Relaxed point defects in Ca2SiO4 (I4/mmm)

Each is one defect in a periodic cell, named by the atoms that it adds and removes. Nearby atoms may have rearranged, and its site needn't be the most stable one. Unless it was free, the lattice is the bulk crystal's, which may come from another functional.

One interstitial Mg atom (Ca18MgO36Si9, charge +2), loosely relaxed in r2SCAN:
64
Lattice="-5.3498 -5.3498 -5.8191 -5.3498 5.3498 -5.8191 5.3498 -5.3498 -5.8191" pbc="T T T"
O -5.331 -5.301 -15.674
O -3.558 -7.123 -13.461
O -7.132 -3.566 -13.485
Ca -1.782 -5.367 -13.366
Ca -5.308 -5.336 -13.353
O -3.444 -3.567 -13.389
Ca -5.307 -1.8 -13.353
Ca -1.783 -1.767 -13.366
O -7.132 -1.751 -11.759
O -1.783 -7.21 -11.685
O -5.327 -3.568 -11.674
O -3.538 -5.365 -11.614
O -0.027 -5.364 -11.614
Si -3.548 -3.568 -11.599
Si -0.019 -3.567 -11.6
O -3.539 -1.771 -11.614
O -0.027 -1.77 -11.613
O -1.782 -3.567 -11.312
Ca -1.783 -5.747 -10.03
Ca -8.894 -1.78 -9.959
Ca -5.371 -1.781 -9.958
Ca -1.784 -1.387 -10.029
O 0.019 -7.183 -9.855
O -7.132 -0.029 -9.861
O -3.587 0.048 -9.855
O -3.633 -3.568 -9.757
O 0.069 -3.569 -9.757
Mg -1.782 -3.567 -9.05
O -1.782 -5.167 -7.776
O -1.782 -1.967 -7.776
O 1.79 -5.36 -7.641
Ca 3.567 -3.568 -7.574
O -5.356 -1.775 -7.641
O -5.47 1.784 -7.571
Ca -3.608 0.014 -7.534
Ca -3.608 3.55 -7.534
Ca -3.755 -3.568 -7.446
Ca 0.191 -3.566 -7.445
O -3.554 -5.353 -5.87
O -0.012 -5.353 -5.87
Si -5.328 -5.337 -5.852
Si 1.762 -5.337 -5.852
O 3.567 -5.275 -5.866
Si -5.328 -1.797 -5.852
O -3.555 -1.781 -5.87
O -0.012 -1.781 -5.869
Si 1.761 -1.798 -5.853
O -1.783 -0.035 -5.939
O -3.588 1.782 -5.856
Si -1.783 1.782 -5.883
Si -1.783 -5.325 -5.841
O -5.335 -3.567 -5.835
O -1.783 -3.568 -5.799
O 1.769 -3.568 -5.835
Si -1.783 -1.811 -5.842
Ca -3.543 -3.567 -4.098
Ca -0.023 -3.567 -4.098
Ca 3.566 -3.569 -4.136
Ca -3.545 -0.005 -4.139
Ca -0.022 -0.005 -4.139
O -1.784 1.781 -4.092
O -1.783 -1.756 -4.042
O 1.765 -1.834 -4.037
O -0.005 -0.011 -1.822

One interstitial Mg atom (Ca18MgO36Si9), loosely relaxed in r2SCAN:
64
Lattice="-5.3498 -5.3498 -5.8191 -5.3498 5.3498 -5.8191 5.3498 -5.3498 -5.8191" pbc="T T T"
O -5.21 -5.226 -15.69
O -3.552 -7.136 -13.493
O -3.519 -3.52 -13.455
Ca -1.788 -5.324 -13.361
Ca -8.9 -1.785 -13.395
Ca -5.333 -1.787 -13.376
Ca -5.275 -5.301 -13.338
Ca -1.768 -1.784 -13.325
Si -3.535 -7.135 -11.655
O -3.525 -5.357 -11.738
O -5.366 -3.566 -11.697
Si -3.56 -3.595 -11.672
O -7.174 -1.785 -11.726
O -1.777 -7.136 -11.62
O -1.752 -3.514 -11.586
O -3.629 -1.786 -11.602
O -1.751 -0.056 -11.585
Ca -1.761 -8.914 -9.974
Ca -1.762 -5.357 -9.974
Ca -8.834 -1.785 -9.974
O 0.07 -7.136 -9.897
O -3.657 -3.753 -9.909
O 0.14 -3.696 -9.872
Ca -5.787 -1.785 -9.904
O -7.174 0.03 -9.885
O -3.659 0.181 -9.909
O -3.498 -7.135 -9.844
Mg -3.399 -1.787 -9.684
Ca -0.994 -1.785 -9.696
O -1.759 -5.331 -7.692
O -5.538 -1.785 -7.677
O -5.377 1.797 -7.659
O -1.761 1.762 -7.691
O 1.828 -5.398 -7.635
Ca -3.558 -3.574 -7.581
O -1.424 -1.782 -7.571
Ca -3.557 0.002 -7.58
Ca 0.073 -3.615 -7.52
Ca 3.56 -3.596 -7.542
O -3.541 -1.785 -5.982
O -0.016 -5.354 -5.879
Si -5.31 -5.318 -5.875
O -3.542 -5.307 -5.914
Si -1.786 -5.312 -5.91
Si 1.79 -5.327 -5.852
O -5.35 -3.556 -5.905
O -1.75 -3.556 -5.859
O 1.822 -3.563 -5.917
Si -5.351 -1.786 -5.891
Si -1.716 -1.785 -5.857
O -5.351 -0.015 -5.904
O -1.752 -0.013 -5.858
Si -5.31 1.748 -5.877
O -3.543 1.737 -5.914
Si -1.786 1.742 -5.909
O -5.226 3.565 -5.85
O 0.073 -1.784 -5.707
Ca -3.536 -3.527 -4.168
Ca -3.535 -0.044 -4.168
Ca -0.005 -3.554 -4.139
Ca -0.005 -0.015 -4.137
O -1.825 1.75 -4.065
O -1.82 -1.785 -4.048
O -0.027 -0.016 -1.838

One interstitial Mg atom (Ca18MgO36Si9, charge +1, atomic moments summing to 0.6 μB), relaxed in r2SCAN:
64
Lattice="-5.3498 -5.3498 -5.8191 -5.3498 5.3498 -5.8191 5.3498 -5.3498 -5.8191" pbc="T T T"
O -5.325 -5.269 -15.672
O -3.571 -7.102 -13.464
O -7.133 -3.566 -13.464
Ca -1.783 -8.915 -13.38
O -3.468 -3.57 -13.403
Ca -1.783 -5.356 -13.338
Ca -5.326 -5.318 -13.335
Ca -5.326 -1.822 -13.328
Ca -1.783 -1.777 -13.348
O -1.783 -7.219 -11.684
O -5.338 -3.572 -11.687
O -3.527 -5.369 -11.593
O -0.038 -5.369 -11.593
Si -3.574 -3.564 -11.625
Si 0.009 -3.564 -11.625
O -7.133 -1.811 -11.592
O -3.536 -1.758 -11.613
O -0.031 -1.758 -11.612
O -1.783 -3.552 -11.412
Ca -1.783 -5.885 -9.903
Ca -8.896 -1.772 -9.944
Ca -5.37 -1.772 -9.945
Ca -1.783 -1.261 -9.946
O -7.133 0.034 -9.857
O -3.592 0.08 -9.853
O 0.038 -7.219 -9.849
O -3.702 -3.544 -9.827
O 0.137 -3.545 -9.827
Mg -1.783 -3.555 -9.443
O 1.772 -5.372 -7.651
O -1.783 -1.627 -7.675
O -1.783 -5.558 -7.641
O -5.344 -1.752 -7.645
O -5.447 1.78 -7.583
Ca -3.637 -3.57 -7.491
Ca 0.071 -3.57 -7.492
Ca -3.589 0.031 -7.516
Ca -3.59 3.528 -7.509
Si -1.783 -5.377 -5.855
Si -5.315 -5.328 -5.87
Si 1.749 -5.328 -5.871
O 3.567 -5.264 -5.878
O -5.315 -3.566 -5.872
O -1.783 -3.57 -5.935
O 1.75 -3.566 -5.872
Si -5.318 -1.803 -5.865
O -3.557 -1.769 -5.854
Si -1.783 -1.769 -5.864
O -0.009 -1.769 -5.854
Si 1.753 -1.803 -5.865
O -3.578 1.778 -5.868
O -3.558 -5.364 -5.843
O -0.009 -5.365 -5.843
O -1.783 0.013 -5.803
Si -1.783 1.778 -5.828
Ca -3.528 -3.568 -4.127
Ca -0.038 -3.568 -4.127
Ca 3.567 -3.569 -4.15
Ca -3.546 -0.012 -4.129
Ca -0.019 -0.012 -4.129
O 1.747 -1.87 -4.03
O -1.783 -1.818 -4.045
O -1.783 1.767 -4.023
O 0.012 -0.023 -1.831
